Relaxed point defects in Sr3BSbN2 (Pm-3m)

Each is one defect in a periodic cell, named by the atoms that it adds and removes. Nearby atoms may have rearranged, and its site needn't be the most stable one. Unless it was free, the lattice is the bulk crystal's, which may come from another functional.

One N vacancy (B9N17Sb9Sr27, charge +1), relaxed in r2SCAN+rVV10:
62
Lattice="7.7978 0 -7.7978 0 7.7978 -7.7978 7.7978 7.7978 7.7978" pbc="T T T"
N 7.843 7.8 -13.069
Sb 3.89 7.794 -11.681
B 7.814 7.799 -11.707
N 7.788 7.797 -10.351
Sr 5.897 5.891 -9.7
Sr 9.7 5.922 -9.678
Sr 5.891 9.706 -9.703
Sr 9.694 9.713 -9.676
N 7.843 2.526 -7.795
B 7.816 3.89 -7.797
N 7.791 5.246 -7.8
Sr 0 7.796 -7.797
B 3.881 7.793 -7.806
N 5.201 7.795 -7.802
Sr 7.807 7.799 -7.798
N 10.34 7.802 -7.794
B 11.698 7.803 -7.796
N 7.778 10.334 -7.801
Sb 11.71 11.7 -7.799
Sr 5.893 1.899 -5.898
Sr 5.893 5.891 -5.89
Sr 9.692 5.925 -5.883
Sr 5.891 9.698 -5.896
Sr 9.698 9.697 -5.897
Sr 13.686 13.697 -5.898
Sr 9.652 1.996 -5.806
Sr 1.866 5.816 -5.82
N 7.784 7.795 -5.262
Sb 7.774 3.908 -3.889
Sb 3.876 7.801 -3.921
B 7.786 7.795 -3.904
Sb 11.711 7.795 -3.894
Sb 7.777 11.688 -3.908
Sb 15.578 11.696 -3.897
N 7.792 7.795 -2.546
Sr 1.865 1.978 -1.981
Sr 9.662 13.607 -1.991
Sr 5.889 5.909 -1.893
Sr 9.697 5.898 -1.902
Sr 5.902 9.693 -1.898
Sr 9.695 9.669 -1.918
Sr 13.691 9.69 -1.898
Sr 5.901 13.69 -1.906
Sb 3.874 3.885 0.005
B 7.785 3.895 -0.003
N 7.794 5.253 -0.003
N 5.258 7.8 -0.002
Sr 7.8 7.797 -0.002
N 10.37 7.793 -0.002
B 11.727 7.792 0
N 13.09 7.795 0.005
N 7.814 10.354 0.001
B 7.834 11.71 -0.001
Sb 11.685 11.7 -0.003
N 7.86 13.073 -0.002
Sr 5.898 5.899 1.897
Sr 9.693 5.886 1.873
Sr 5.903 9.69 1.893
Sr 9.703 9.671 1.878
N 7.817 7.797 2.556
B 7.832 7.795 3.911
N 7.853 7.794 5.274

One Sb vacancy (B9N18Sb8Sr27, charge +3), relaxed in r2SCAN+rVV10:
62
Lattice="7.7978 0 -7.7978 0 7.7978 -7.7978 7.7978 7.7978 7.7978" pbc="T T T"
N 7.807 7.912 -13.055
B 7.8 7.884 -11.701
N 7.799 7.894 -10.342
Sr 5.896 5.873 -9.73
Sr 9.648 5.865 -9.738
Sr 5.794 9.581 -9.592
Sr 9.811 9.592 -9.586
N 7.795 10.334 -7.901
Sb 3.913 3.908 -7.776
N 2.539 7.789 -7.809
B 3.891 7.782 -7.817
N 5.249 7.794 -7.807
Sr 7.798 7.799 -7.805
N 10.35 7.802 -7.802
Sb 11.688 11.697 -7.831
N 7.802 2.547 -7.685
B 7.8 3.903 -7.712
N 7.804 5.262 -7.705
Sr 5.787 1.788 -6.019
Sr 5.784 6.004 -6.02
Sr 9.807 6.02 -6.015
Sr 2.013 9.571 -6.028
Sr 1.854 5.853 -5.906
Sr 5.947 9.732 -5.874
Sr 9.707 9.723 -5.879
Sr 13.684 13.664 -5.916
N 7.799 7.704 -5.267
Sb 3.912 0.023 -3.898
B 7.799 7.712 -3.908
Sb 3.902 7.8 -3.908
Sb 11.689 7.777 -3.908
Sb 7.829 11.69 -3.92
Sb 15.566 11.712 -3.888
N 7.793 7.683 -2.553
Sr 1.857 1.906 -1.957
Sr 5.948 9.738 -1.899
Sr 9.713 9.729 -1.889
Sr 13.689 9.682 -1.932
Sr 5.927 13.686 -1.92
Sr 9.704 13.698 -1.901
Sr 5.794 6.037 -1.777
Sr 9.813 6.016 -1.784
B 7.8 3.896 -0.098
N 7.797 5.251 -0.127
Sb 3.901 3.894 -0.003
B 3.91 7.814 0.007
N 5.262 7.808 -0.001
Sr 7.81 7.811 0.009
N 10.348 7.804 0
B 11.703 7.802 -0.003
N 13.059 7.801 -0.005
N 7.802 10.34 -0.015
B 7.8 11.698 -0.006
N 7.798 13.056 0.002
Sr 5.946 5.902 1.942
Sr 9.707 5.92 1.916
Sr 5.899 9.694 1.89
Sr 9.67 9.708 1.906
N 7.804 7.788 2.536
B 7.8 7.798 3.893
N 7.797 7.808 5.251
Sr 7.792 7.785 7.778

One Sb vacancy (B9N18Sb8Sr27, charge +1), relaxed in r2SCAN+rVV10:
62
Lattice="7.7978 0 -7.7978 0 7.7978 -7.7978 7.7978 7.7978 7.7978" pbc="T T T"
N 7.799 7.868 -13.054
Sb 7.792 3.918 -11.685
B 7.797 7.852 -11.699
N 7.797 7.862 -10.342
Sr 5.894 5.895 -9.705
Sr 9.698 5.887 -9.716
Sr 5.854 9.656 -9.658
Sr 9.749 9.663 -9.671
N 7.797 10.337 -7.874
N 2.543 7.805 -7.788
B 3.899 7.798 -7.797
N 5.257 7.796 -7.801
Sr 7.799 7.801 -7.801
N 10.342 7.801 -7.807
Sb 11.703 11.697 -7.802
N 7.8 2.547 -7.729
B 7.8 3.904 -7.741
N 7.802 5.262 -7.735
Sr 5.856 1.866 -5.934
Sr 1.888 5.893 -5.9
Sr 5.85 5.938 -5.934
Sr 9.743 5.943 -5.947
Sr 1.942 9.657 -5.941
Sr 5.91 9.707 -5.892
Sr 9.698 9.705 -5.902
Sr 13.691 13.684 -5.902
N 7.802 7.735 -5.264
B 7.802 7.744 -3.907
Sb 3.898 7.799 -3.902
Sb 11.705 7.815 -3.908
Sb 7.814 11.684 -3.921
Sb 11.695 15.58 -3.898
N 7.8 7.727 -2.552
Sr 1.892 1.91 -1.924
Sr 5.862 5.936 -1.868
Sr 9.739 5.936 -1.873
Sr 5.919 9.706 -1.911
Sr 9.701 9.713 -1.91
Sr 13.703 9.694 -1.907
Sr 5.924 13.695 -1.912
Sr 9.689 13.697 -1.902
B 7.799 3.897 -0.069
N 7.8 5.253 -0.082
Sb 3.898 3.903 -0.007
B 3.903 7.799 -0.014
N 5.259 7.794 -0.022
Sr 7.8 7.8 -0.004
N 10.342 7.788 -0.015
B 11.699 7.799 -0.006
N 13.056 7.81 0.003
N 7.802 10.34 -0.009
B 7.801 11.698 -0.005
Sb 11.689 11.702 -0.009
N 7.8 13.056 0
Sr 5.913 5.891 1.913
Sr 9.694 5.902 1.898
Sr 5.914 9.698 1.89
Sr 9.679 9.702 1.903
N 7.804 7.795 2.535
B 7.802 7.8 3.893
N 7.8 7.804 5.25
Sr 7.801 7.799 7.789

One Sb vacancy (B9N18Sb8Sr27, charge +2, atomic moments summing to 0.2 μB), relaxed in r2SCAN+rVV10:
62
Lattice="7.7978 0 -7.7978 0 7.7978 -7.7978 7.7978 7.7978 7.7978" pbc="T T T"
N 7.803 7.884 -13.055
Sb 7.779 3.915 -11.687
B 7.798 7.862 -11.699
N 7.798 7.872 -10.341
Sr 5.89 5.886 -9.716
Sr 9.675 5.882 -9.727
Sr 5.825 9.621 -9.634
Sr 9.782 9.632 -9.635
N 7.796 10.335 -7.881
Sb 3.906 3.907 -7.783
N 2.543 7.801 -7.793
B 3.896 7.793 -7.803
N 5.255 7.796 -7.802
Sr 7.8 7.798 -7.804
N 10.345 7.801 -7.805
Sb 11.693 11.693 -7.824
N 7.801 2.547 -7.715
B 7.8 3.903 -7.734
N 7.803 5.262 -7.725
Sr 5.826 1.829 -5.976
Sr 5.818 5.966 -5.972
Sr 9.776 5.976 -5.973
Sr 1.972 9.619 -5.977
Sr 1.872 5.877 -5.905
Sr 5.924 9.717 -5.879
Sr 9.71 9.714 -5.891
Sr 13.683 13.684 -5.914
N 7.801 7.726 -5.267
Sb 3.907 0.014 -3.897
B 7.801 7.735 -3.909
Sb 3.901 7.801 -3.905
Sb 11.693 7.786 -3.912
Sb 7.821 11.685 -3.919
N 7.796 7.712 -2.554
Sr 1.877 1.902 -1.937
Sr 5.928 9.723 -1.903
Sr 9.714 9.712 -1.893
Sr 13.688 9.686 -1.913
Sr 5.917 13.695 -1.911
Sr 9.707 13.703 -1.899
Sr 5.829 5.977 -1.832
Sr 9.774 5.972 -1.833
B 7.8 3.896 -0.075
N 7.799 5.252 -0.097
Sb 3.902 3.899 -0.004
B 3.906 7.805 -0.006
N 5.26 7.797 -0.016
Sr 7.809 7.805 0.001
N 10.343 7.79 -0.013
B 11.699 7.799 -0.006
N 13.055 7.809 0.001
N 7.802 10.34 -0.012
B 7.801 11.698 -0.006
N 7.799 13.056 0.001
Sr 5.924 5.901 1.926
Sr 9.711 5.915 1.902
Sr 5.895 9.694 1.887
Sr 9.683 9.701 1.899
N 7.803 7.792 2.536
B 7.801 7.8 3.894
N 7.799 7.807 5.251
Sr 7.792 7.793 7.786

One Sr vacancy (B9N18Sb9Sr26, charge -2), relaxed in r2SCAN+rVV10:
62
Lattice="7.7978 0 -7.7978 0 7.7978 -7.7978 7.7978 7.7978 7.7978" pbc="T T T"
N 7.797 7.796 -12.997
Sb 3.901 7.797 -11.698
B 7.797 7.796 -11.652
N 7.8 7.8 -10.294
Sr 5.882 5.879 -9.715
Sr 9.676 5.877 -9.719
Sr 5.877 9.676 -9.719
Sr 9.688 9.686 -9.723
N 7.801 2.609 -7.8
Sb 3.902 3.898 -7.8
B 7.801 3.953 -7.8
N 7.805 5.312 -7.798
N 2.609 7.8 -7.801
B 3.952 7.799 -7.802
N 5.311 7.802 -7.799
Sr 7.809 7.807 -7.793
N 10.343 7.801 -7.793
N 7.801 10.34 -7.794
B 7.799 11.695 -7.799
Sb 11.704 11.701 -7.804
Sr 6.024 1.759 -6.043
Sr 1.761 6.026 -6.047
Sr 13.836 13.831 -6.028
Sr 5.874 5.875 -5.925
Sr 9.686 5.878 -5.913
Sr 5.879 9.682 -5.914
Sr 9.693 9.691 -5.909
N 7.805 7.802 -5.255
Sb 7.801 3.89 -3.908
Sb 3.893 7.796 -3.912
B 7.798 7.796 -3.9
Sb 11.704 7.794 -3.893
Sb 7.799 11.7 -3.891
N 7.792 7.791 -2.545
Sr 5.904 5.902 -1.892
Sr 9.718 5.91 -1.887
Sr 5.911 9.714 -1.889
Sr 9.722 9.717 -1.877
Sr 1.765 1.76 -1.773
Sr 13.836 9.57 -1.757
Sr 6.046 13.839 -1.753
Sr 9.571 13.835 -1.754
Sb 3.895 3.891 0.004
N 7.796 5.252 -0.006
B 3.9 7.797 -0.001
N 5.255 7.792 -0.007
Sr 7.79 7.786 -0.007
N 10.286 7.79 -0.003
B 11.645 7.793 0
N 12.989 7.793 0
N 7.793 10.281 -0.004
B 7.797 11.64 -0.001
N 7.797 12.984 -0.001
Sr 1.757 1.752 1.75
Sr 5.908 5.907 1.921
Sr 9.722 5.916 1.918
Sr 5.922 9.716 1.918
Sr 9.715 9.714 1.912
N 7.797 7.793 2.493
B 7.801 7.797 3.851
Sb 7.8 11.696 3.895
N 7.801 7.798 5.195

One B vacancy (B8N18Sb9Sr27, charge -3), loosely relaxed in r2SCAN+rVV10:
62
Lattice="7.7978 0 -7.7978 0 7.7978 -7.7978 7.7978 7.7978 7.7978" pbc="T T T"
N 7.695 7.806 -13.042
B 7.798 7.797 -11.696
N 7.902 7.788 -10.35
Sr 9.677 5.841 -9.754
Sr 9.694 9.685 -9.754
Sr 5.844 6.061 -9.527
Sr 5.874 9.549 -9.548
N 7.692 2.553 -7.788
B 7.798 3.899 -7.799
N 7.904 5.246 -7.81
N 2.115 7.786 -7.808
N 5.688 7.81 -7.787
Sr 7.988 7.793 -7.809
N 10.46 7.789 -7.787
N 7.929 10.369 -7.799
B 7.875 11.714 -7.799
Sb 11.698 11.697 -7.797
Sr 5.876 6.052 -6.055
Sr 1.953 9.536 -6.066
Sr 1.921 6.047 -6.048
Sr 5.873 9.547 -6.05
Sr 9.695 5.845 -5.915
Sr 9.698 9.693 -5.904
Sr 5.923 1.957 -5.841
Sr 13.7 13.708 -5.845
N 7.928 7.799 -5.228
Sb 7.845 3.9 -3.904
Sb 3.929 7.778 -3.874
B 7.872 7.798 -3.884
Sb 11.7 7.797 -3.898
Sb 7.799 11.696 -3.9
Sb 15.547 11.701 -3.889
N 7.825 7.802 -2.525
Sr 5.941 5.86 -1.936
Sr 9.695 5.916 -1.887
Sr 13.699 5.903 -1.896
Sr 5.921 9.669 -1.943
Sr 9.674 9.742 -1.871
Sr 13.701 9.745 -1.885
Sr 1.921 1.746 -1.747
Sr 9.721 13.848 -1.749
Sb 3.934 3.919 -0.024
N 7.828 5.275 0.003
B 4.001 7.779 -0.011
N 5.35 7.783 -0.018
Sr 7.799 7.798 0
N 10.246 7.813 0.018
B 11.595 7.817 0.011
N 12.933 7.808 -0.011
Sr 15.411 7.802 0.01
N 7.77 10.321 -0.001
B 7.723 11.68 0.001
Sb 11.658 11.678 0.024
N 7.669 13.025 0.001
Sr 5.92 5.853 1.87
Sr 9.674 5.926 1.943
Sr 5.9 9.68 1.886
Sr 9.653 9.735 1.936
N 7.773 7.795 2.524
B 7.725 7.797 3.883
Sb 11.667 7.817 3.876
N 7.67 7.796 5.227

One B vacancy (B8N18Sb9Sr27, charge -2, atomic moments summing to 0.8 μB), relaxed in r2SCAN+rVV10:
62
Lattice="7.7978 0 -7.7978 0 7.7978 -7.7978 7.7978 7.7978 7.7978" pbc="T T T"
N 7.733 7.801 -13.047
B 7.798 7.798 -11.697
N 7.864 7.794 -10.347
Sr 9.679 5.868 -9.726
Sr 9.69 9.693 -9.735
Sr 5.847 6.001 -9.588
Sr 5.866 9.601 -9.599
N 7.731 2.548 -7.794
B 7.798 3.899 -7.799
N 7.866 5.25 -7.804
N 2.198 7.794 -7.804
N 5.598 7.801 -7.792
Sr 7.914 7.796 -7.805
N 10.406 7.792 -7.793
N 7.883 10.363 -7.796
B 7.848 11.712 -7.798
Sb 11.697 11.697 -7.797
Sr 1.928 5.995 -5.998
Sr 5.863 5.996 -5.998
Sr 1.951 9.593 -6.01
Sr 5.868 9.594 -6
Sr 5.915 1.93 -5.871
Sr 9.692 5.865 -5.909
Sr 9.7 9.696 -5.902
Sr 13.702 13.702 -5.864
N 7.884 7.801 -5.235
Sb 7.824 3.895 -3.901
Sb 3.918 7.789 -3.868
B 7.846 7.799 -3.887
Sb 11.698 7.798 -3.897
Sb 7.801 11.698 -3.899
Sb 15.572 11.699 -3.893
N 7.814 7.801 -2.528
Sr 5.928 5.874 -1.923
Sr 9.696 5.909 -1.89
Sr 13.699 5.903 -1.894
Sr 5.912 9.681 -1.918
Sr 9.685 9.722 -1.884
Sr 13.702 9.727 -1.888
Sr 1.933 1.802 -1.802
Sr 9.727 13.801 -1.796
Sb 3.918 3.928 -0.01
N 7.818 5.273 0.001
B 3.955 7.786 -0.008
N 5.308 7.79 -0.011
Sr 7.799 7.798 0.001
N 10.289 7.806 0.011
B 11.642 7.81 0.008
N 12.989 7.804 -0.005
Sr 15.481 7.799 0.006
N 7.779 10.323 -0.001
B 7.749 11.682 -0.001
Sb 11.681 11.67 0.014
N 7.714 13.031 -0.003
Sr 5.911 5.876 1.883
Sr 9.683 5.916 1.918
Sr 5.902 9.686 1.888
Sr 9.668 9.72 1.922
N 7.783 7.796 2.528
B 7.751 7.797 3.886
Sb 11.682 7.806 3.868
N 7.714 7.794 5.235

One interstitial N atom (B9N19Sb9Sr27, charge +1, atomic moments summing to 1 μB), loosely relaxed in r2SCAN+rVV10:
64
Lattice="7.7978 0 -7.7978 0 7.7978 -7.7978 7.7978 7.7978 7.7978" pbc="T T T"
N 7.82 7.818 -13.109
B 7.825 7.825 -11.751
N 7.813 7.815 -10.398
Sr 9.704 5.934 -9.757
Sr 5.93 9.704 -9.757
Sr 9.756 9.753 -9.788
Sr 5.898 5.903 -9.72
N 11.708 11.703 -9.476
N 7.789 2.542 -7.855
B 7.798 3.9 -7.861
N 7.805 5.259 -7.862
N 2.542 7.791 -7.854
B 3.9 7.8 -7.859
N 5.258 7.805 -7.861
Sr 7.815 7.812 -7.88
B 11.7 7.84 -7.83
N 10.344 7.859 -7.835
N 7.86 10.345 -7.834
B 7.842 11.701 -7.829
Sb 11.688 11.694 -7.486
Sr 5.91 1.927 -5.957
Sr 1.924 5.913 -5.96
Sr 5.903 5.899 -5.955
Sr 9.678 5.874 -5.973
Sr 5.869 9.683 -5.973
Sr 9.584 9.582 -5.837
Sr 13.806 13.814 -5.809
N 7.778 7.78 -5.316
Sb 7.791 3.906 -3.959
Sb 3.903 7.794 -3.954
B 7.777 7.778 -3.958
Sb 11.698 7.805 -3.945
Sb 7.804 11.694 -3.949
N 7.791 7.791 -2.604
Sr 1.9 1.903 -1.951
Sr 9.743 5.845 -1.986
Sr 5.918 5.921 -1.972
Sr 5.847 9.74 -1.986
Sr 9.686 9.688 -1.948
Sr 13.688 9.679 -1.925
Sr 9.685 13.688 -1.929
Sb 3.913 3.911 -0.062
Sr 7.794 7.793 -0.097
Sb 11.682 11.686 -0.062
N 7.855 5.259 -0.038
N 13.048 7.739 -0.034
N 10.335 7.75 -0.035
B 11.692 7.759 -0.028
N 5.259 7.852 -0.039
N 7.744 10.337 -0.036
B 7.754 11.693 -0.027
N 7.735 13.049 -0.033
Sr 1.891 1.895 1.831
Sr 5.878 5.879 1.823
Sr 9.711 9.708 1.834
Sr 9.592 6.016 1.959
Sr 6.011 9.592 1.963
N 7.799 7.802 2.498
B 7.792 7.795 3.857
Sb 11.695 7.807 3.854
Sb 7.806 11.696 3.858
N 7.786 7.789 5.208
Sr 5.847 5.851 5.823
Sr 7.785 7.79 7.727

One interstitial N atom (B9N19Sb9Sr27, charge -1), loosely relaxed in r2SCAN+rVV10:
64
Lattice="7.7978 0 -7.7978 0 7.7978 -7.7978 7.7978 7.7978 7.7978" pbc="T T T"
N 7.816 7.817 -13.114
B 7.808 7.81 -11.755
N 7.781 7.783 -10.403
Sr 5.904 5.908 -9.73
Sr 9.712 5.941 -9.743
Sr 5.94 9.711 -9.744
Sr 9.872 9.869 -9.696
N 11.698 11.692 -9.675
Sr 13.529 13.528 -9.684
B 7.799 3.899 -7.856
N 7.801 5.257 -7.857
B 3.899 7.801 -7.855
N 5.257 7.801 -7.857
Sr 7.822 7.823 -7.885
N 7.793 2.541 -7.849
N 2.541 7.797 -7.849
N 10.345 7.801 -7.826
N 7.801 10.347 -7.827
Sb 11.702 11.698 -7.49
Sr 5.906 1.91 -5.966
Sr 1.906 5.91 -5.97
Sr 5.905 5.906 -5.971
Sr 9.681 5.891 -5.934
Sr 9.65 9.649 -5.892
Sr 5.888 9.684 -5.934
Sr 13.744 13.747 -5.877
N 7.781 7.781 -5.328
Sb 7.766 3.897 -3.959
Sb 3.896 7.766 -3.96
B 7.778 7.783 -3.967
Sb 3.903 0.031 -3.929
Sb 0.031 3.901 -3.929
Sb 11.698 7.804 -3.941
Sb 7.805 11.699 -3.939
N 7.782 7.793 -2.617
Sr 5.926 5.929 -1.968
Sr 9.661 9.66 -1.967
Sr 13.689 9.663 -1.95
Sr 1.91 1.911 -1.936
Sr 9.855 5.736 -1.896
Sr 5.732 9.856 -1.897
Sr 9.662 13.696 -1.949
Sr 7.795 7.795 -0.116
Sb 11.688 11.688 -0.082
Sb 3.901 3.904 -0.049
B 7.798 3.905 -0.019
N 7.802 5.26 -0.031
B 3.903 7.797 -0.019
N 5.258 7.801 -0.032
N 10.338 7.797 -0.031
B 11.693 7.799 -0.023
N 13.049 7.796 -0.03
N 7.794 10.34 -0.032
B 7.797 11.694 -0.023
N 7.795 13.051 -0.03
Sr 9.699 9.702 1.829
Sr 1.887 1.885 1.862
Sr 5.895 5.897 1.865
Sr 9.649 5.954 1.896
Sr 5.954 9.647 1.895
N 7.803 7.804 2.486
B 7.807 7.809 3.845
N 7.823 7.826 5.197
Sr 7.779 7.777 7.718

One interstitial Sb atom (B9N18Sb10Sr27, charge +1, atomic moments summing to 0.8 μB), relaxed in r2SCAN+rVV10:
64
Lattice="7.7978 0 -7.7978 0 7.7978 -7.7978 7.7978 7.7978 7.7978" pbc="T T T"
N 7.753 7.801 -13.058
B 7.755 7.795 -11.702
N 7.748 7.793 -10.344
Sr 5.842 5.883 -9.709
Sr 9.61 5.866 -9.734
Sr 5.874 9.653 -9.69
Sr 9.691 9.608 -9.62
N 7.751 2.534 -7.792
B 7.753 3.891 -7.797
N 7.748 5.25 -7.797
N 2.494 7.764 -7.828
B 3.85 7.768 -7.824
N 5.208 7.784 -7.808
Sr 7.736 7.795 -7.799
N 10.289 7.793 -7.795
B 11.645 7.79 -7.802
N 7.733 10.338 -7.793
Sb 11.628 11.701 -7.703
Sr 9.689 5.962 -5.984
Sr 1.895 9.603 -5.992
Sr 5.865 1.869 -5.923
Sr 1.823 5.857 -5.914
Sr 5.86 5.899 -5.933
Sr 5.806 9.697 -5.898
Sr 9.589 9.717 -5.871
Sr 13.643 13.702 -5.874
N 7.734 7.795 -5.254
Sb 8.072 3.891 -3.894
Sb 11.244 3.911 -3.902
Sb 3.86 7.675 -3.905
B 7.739 7.798 -3.897
Sb 11.631 7.882 -3.897
Sb 7.683 11.704 -3.895
Sb 15.521 11.69 -3.905
N 7.737 7.798 -2.539
Sr 1.831 1.885 -1.949
Sr 5.884 5.921 -1.879
Sr 13.606 5.902 -1.891
Sr 5.808 9.703 -1.899
Sr 9.617 9.732 -1.874
Sr 13.646 9.709 -1.89
Sr 9.637 13.699 -1.895
Sr 9.678 5.99 -1.802
Sb 3.861 3.889 -0.122
B 7.74 3.899 0.005
N 7.74 5.257 0.004
N 5.203 7.786 -0.013
Sr 7.73 7.814 0.016
N 10.284 7.828 0.033
B 11.641 7.827 0.031
N 12.998 7.815 0.02
Sr 15.535 7.78 -0.014
N 7.726 10.341 -0.002
B 7.724 11.697 -0.003
Sb 11.653 11.694 0.022
N 7.73 13.054 -0.007
Sr 5.807 5.893 1.904
Sr 9.611 5.928 1.937
Sr 5.856 9.701 1.907
Sr 9.641 9.704 1.906
N 7.728 7.796 2.546
B 7.725 7.793 3.902
Sb 11.653 7.816 3.901
N 7.729 7.788 5.258

One interstitial Sb atom (B9N18Sb10Sr27, charge +3), loosely relaxed in r2SCAN+rVV10:
64
Lattice="7.7978 0 -7.7978 0 7.7978 -7.7978 7.7978 7.7978 7.7978" pbc="T T T"
N 7.789 7.787 -13.064
B 7.767 7.773 -11.708
Sb 11.675 11.28 -11.32
N 7.755 7.762 -10.349
Sr 5.874 5.879 -9.715
Sr 9.632 5.876 -9.668
Sr 5.813 9.626 -9.718
Sr 9.463 9.618 -9.629
Sb 11.699 11.655 -8.245
N 7.775 2.548 -7.823
B 7.777 3.902 -7.811
N 7.788 5.261 -7.794
N 2.535 7.801 -7.788
B 3.89 7.798 -7.786
N 5.248 7.798 -7.78
Sr 7.762 7.761 -7.786
N 10.335 7.799 -7.8
N 7.783 10.347 -7.785
Sb 3.915 3.923 -7.737
Sr 9.628 1.949 -6.02
Sr 5.935 9.756 -6.01
Sr 5.87 1.859 -5.925
Sr 1.859 5.914 -5.933
Sr 5.928 5.908 -5.942
Sr 9.735 5.9 -5.921
Sr 9.673 9.632 -5.895
Sr 13.731 13.718 -5.919
N 7.796 7.803 -5.26
Sb 7.822 3.9 -3.904
B 7.806 7.8 -3.904
Sb 11.704 7.855 -3.919
Sb 3.892 8.237 -3.863
Sb 7.794 11.705 -3.902
Sb 11.684 15.531 -3.927
N 7.812 7.786 -2.547
Sr 1.885 1.889 -1.962
Sr 9.661 5.998 -1.961
Sr 13.713 9.743 -1.891
Sr 9.726 13.713 -1.864
Sr 5.927 5.903 -1.826
Sr 6.139 9.636 -1.815
Sr 9.788 9.72 -1.839
Sb 3.887 3.911 -0.064
B 7.789 3.906 -0.004
N 7.797 5.263 -0.01
B 3.897 7.805 -0.011
N 5.257 7.798 -0.009
Sr 7.832 7.79 0.034
N 10.35 7.78 -0.003
B 11.708 7.784 -0.008
N 13.063 7.783 -0.012
N 7.843 10.348 0.035
B 7.833 11.707 0.023
N 7.812 13.063 0.011
Sr 5.865 5.909 1.898
Sr 9.67 5.935 1.876
Sr 5.961 9.663 1.918
Sr 9.722 9.712 1.91
N 7.811 7.792 2.534
B 7.82 7.807 3.891
Sb 7.799 11.713 3.878
N 7.82 7.818 5.245
Sr 5.968 6.007 5.842
Sr 7.797 7.808 7.78

One interstitial Sb atom (B9N18Sb10Sr27, charge -1, atomic moments summing to 0.8 μB), relaxed in r2SCAN+rVV10:
64
Lattice="7.7978 0 -7.7978 0 7.7978 -7.7978 7.7978 7.7978 7.7978" pbc="T T T"
N 7.856 7.791 -13.055
Sb 3.961 7.755 -11.706
B 7.861 7.796 -11.699
N 7.865 7.801 -10.342
Sr 5.976 5.918 -9.727
Sr 5.919 9.742 -9.673
Sr 9.754 9.684 -9.695
N 7.859 2.541 -7.8
B 7.861 3.897 -7.801
N 7.863 5.254 -7.802
Sr 0.072 7.808 -7.795
N 2.606 7.795 -7.799
B 3.962 7.796 -7.8
N 5.318 7.798 -7.802
Sr 7.85 7.786 -7.804
N 10.402 7.799 -7.79
N 7.863 10.337 -7.788
B 7.864 11.693 -7.786
Sb 11.76 11.695 -7.799
Sr 5.919 1.94 -5.93
Sr 5.916 5.85 -5.919
Sr 2.005 5.851 -5.928
Sr 9.747 5.909 -5.875
Sr 1.946 9.675 -5.872
Sr 5.965 9.683 -5.873
Sr 9.758 9.689 -5.9
Sr 13.765 13.708 -5.906
N 7.854 7.791 -5.253
Sb 3.961 3.897 -3.899
Sb 7.914 3.896 -3.888
Sb 3.96 7.837 -3.89
B 7.847 7.784 -3.897
Sb 11.76 7.796 -3.902
Sb 7.86 11.695 -3.901
N 7.846 7.784 -2.541
Sr 2.009 1.946 -1.883
Sr 5.911 5.847 -1.876
Sr 2.008 5.853 -1.871
Sr 9.759 5.905 -1.896
Sr 5.964 9.686 -1.896
Sr 9.764 9.694 -1.933
Sr 13.771 9.683 -1.923
Sr 5.965 13.703 -1.901
Sr 9.757 13.708 -1.927
Sb 11.762 11.704 -0.255
N 7.866 5.253 0.007
B 3.961 7.799 0.01
N 5.318 7.801 0.005
Sr 7.862 7.797 -0.001
N 10.405 7.792 -0.008
B 11.762 7.794 -0.013
N 13.119 7.794 -0.011
N 7.855 10.341 -0.009
B 7.857 11.698 -0.014
N 7.858 13.055 -0.013
Sb 3.957 3.891 0.249
Sr 5.958 5.899 1.933
Sr 9.757 5.91 1.892
Sr 5.964 9.688 1.893
Sr 9.809 9.743 1.869
N 7.876 7.81 2.538
B 7.875 7.81 3.894
Sb 7.809 11.695 3.882
N 7.867 7.802 5.25

One interstitial Sb atom (B9N18Sb10Sr27, charge -3), relaxed in r2SCAN+rVV10:
64
Lattice="7.7978 0 -7.7978 0 7.7978 -7.7978 7.7978 7.7978 7.7978" pbc="T T T"
N 7.798 7.797 -13.059
B 7.797 7.796 -11.702
N 7.788 7.788 -10.347
Sr 9.763 9.766 -9.764
Sr 5.914 5.915 -9.687
Sr 9.7 5.908 -9.697
Sr 5.905 9.692 -9.695
N 7.794 2.544 -7.804
B 7.798 3.901 -7.804
N 7.795 5.257 -7.812
N 2.544 7.796 -7.802
B 3.901 7.799 -7.804
N 5.256 7.793 -7.812
Sr 7.823 7.822 -7.782
N 10.342 7.792 -7.801
N 7.791 10.344 -7.803
Sb 11.712 11.714 -7.582
Sr 5.898 1.897 -5.904
Sr 9.76 5.843 -5.851
Sr 1.897 5.902 -5.908
Sr 5.9 5.905 -5.897
Sr 9.71 9.704 -5.892
Sr 13.692 13.695 -5.9
Sr 9.753 1.961 -5.843
Sr 5.847 9.766 -5.849
N 7.8 7.797 -5.257
Sb 7.586 3.891 -3.917
Sb 3.881 7.588 -3.921
B 7.798 7.798 -3.904
Sb 11.718 8.009 -3.889
Sb 8.014 11.716 -3.888
N 7.795 7.798 -2.549
Sr 9.75 5.832 -1.962
Sr 5.837 9.753 -1.959
Sr 1.905 1.904 -1.907
Sr 5.884 5.893 -1.919
Sr 9.695 9.691 -1.911
Sr 13.699 9.699 -1.904
Sr 9.701 13.7 -1.905
Sb 3.886 3.885 -0.222
Sr 0.002 0.002 -0.005
B 7.798 3.901 -0.005
N 7.804 5.256 -0.006
B 3.899 7.798 -0.005
N 5.254 7.805 -0.007
Sr 7.774 7.777 -0.028
N 10.34 7.805 0.003
B 11.696 7.799 -0.006
N 13.053 7.801 -0.008
N 7.801 10.342 0.002
B 7.798 11.698 -0.006
Sb 11.695 11.7 -0.009
N 7.801 13.055 -0.007
Sr 9.691 5.905 1.887
Sr 5.899 9.693 1.886
Sr 9.681 9.685 1.877
Sr 5.83 5.828 1.955
N 7.808 7.809 2.537
Sb 3.902 3.906 3.896
B 7.799 7.801 3.892
Sb 11.696 7.8 3.892
Sb 7.797 11.699 3.892
N 7.798 7.801 5.249
Sr 5.839 5.837 5.829
